Relaxed crystal structures

HfTa3C4 (Pm-3m), relaxed in LDA:
{"group": "Pm-3m", "cell": {"a": 4.448}, "sites": [["Hf", "1a", 0, 0, 0], ["Ta", "3c", 0, 0.5, 0.5], ["C", "1b", 0.5, 0.5, 0.5], ["C", "3d", 0.5, 0, 0]]}

TiTa3C4 (Cmmm), relaxed in r2SCAN:
{"group": "Cmmm", "cell": {"a": 6.268, "b": 8.857, "c": 3.136}, "sites": [["Ti", "2a", 0, 0, 0], ["Ta", "2b", 0.5, 0, 0], ["Ta", "4f", 0.25, 0.25, 0.5], ["C", "4h", 0.2477, 0, 0.5], ["C", "4i", 0, 0.2485, 0]]}
